Relaxed structures: Cmm2 V2MoO8(010) on F-43m GaAs(110)

3 cells of V2MoO8(010) on 2 of GaAs(110), with [001] along [1-10]; the film is strained by +3.1% and −0.1% in the plane and −1.5% along its normal. The learned potential PET-MAD placed the film on the substrate, for up to three pairs of terminations. DFT then relaxed up to 6 Å on each side of the interface, with the rest of the substrate held and the rest of the film rigid, and the same atoms of each slab alone.

The strained slab of Cmm2 V2MoO8(010) alone (9 Mo, 72 O and 18 V atoms), relaxed in r2SCAN+rVV10:
99
Lattice="3.9949 0 0 0 11.2994 0 0 0 40.32" pbc="T T F"
O 2.05 1.683 6.767
O 2.049 5.46 6.764
O 2.051 9.221 6.761
O 3.947 3.489 6.863
O 3.948 7.263 6.871
O 3.949 11.023 6.872
V 2.361 3.292 7.141
V 2.362 7.066 7.142
V 2.363 10.828 7.142
O 2.195 3.408 8.88
O 2.194 7.175 8.884
O 2.194 10.936 8.882
O 2.232 1.629 10.739
O 0.239 3.571 10.717
Mo 2.527 3.673 10.726
O 2.232 5.394 10.741
O 0.239 7.338 10.718
Mo 2.527 7.439 10.725
O 2.233 9.162 10.744
O 0.238 11.104 10.718
Mo 2.526 11.206 10.726
O 2.206 3.393 12.569
O 2.206 7.159 12.569
O 2.206 10.926 12.569
V 2.618 3.281 14.287
O 0.2 3.51 14.276
V 2.618 7.047 14.287
O 0.2 7.276 14.276
V 2.618 10.814 14.287
O 0.2 11.043 14.276
O 2.314 1.548 14.658
O 2.314 5.314 14.658
O 2.314 9.081 14.658
O 2.317 3.431 16.248
O 2.317 7.197 16.248
O 2.317 10.964 16.248
V 2.62 1.393 16.611
O 0.203 1.619 16.62
V 2.62 5.159 16.611
O 0.203 5.386 16.62
V 2.62 8.926 16.611
O 0.203 9.152 16.62
O 2.208 1.514 18.335
O 2.208 5.28 18.335
O 2.208 9.047 18.335
Mo 2.559 1.297 20.177
O 0.264 1.488 20.179
O 2.275 3.342 20.183
Mo 2.559 5.063 20.177
O 0.264 5.255 20.179
O 2.275 7.109 20.183
Mo 2.559 8.83 20.177
O 0.264 9.021 20.179
O 2.275 10.875 20.183
O 2.206 1.51 22.026
O 2.206 5.276 22.026
O 2.206 9.043 22.026
V 2.618 1.398 23.744
O 0.2 1.627 23.734
V 2.618 5.164 23.744
O 0.2 5.393 23.734
V 2.618 8.931 23.744
O 0.2 9.159 23.734
O 2.314 3.431 24.116
O 2.314 7.197 24.116
O 2.314 10.964 24.116
O 2.317 1.548 25.706
O 2.317 5.314 25.706
O 2.317 9.081 25.706
V 2.62 3.276 26.069
O 0.203 3.503 26.077
V 2.62 7.043 26.069
O 0.203 7.269 26.077
V 2.62 10.809 26.069
O 0.203 11.035 26.077
O 2.208 3.397 27.793
O 2.208 7.164 27.793
O 2.208 10.93 27.793
O 2.29 1.437 29.629
Mo 2.568 3.165 29.632
O 0.276 3.279 29.632
O 2.29 5.203 29.629
Mo 2.568 6.932 29.632
O 0.276 7.045 29.632
O 2.29 8.97 29.629
Mo 2.568 10.698 29.632
O 0.276 10.812 29.632
O 2.208 3.407 31.476
O 2.208 7.174 31.476
O 2.208 10.94 31.476
V 2.38 3.312 33.214
V 2.38 7.078 33.214
V 2.38 10.844 33.214
O 3.969 3.493 33.481
O 3.969 7.259 33.481
O 3.969 11.026 33.481
O 2.08 1.698 33.577
O 2.08 5.464 33.577
O 2.08 9.23 33.577
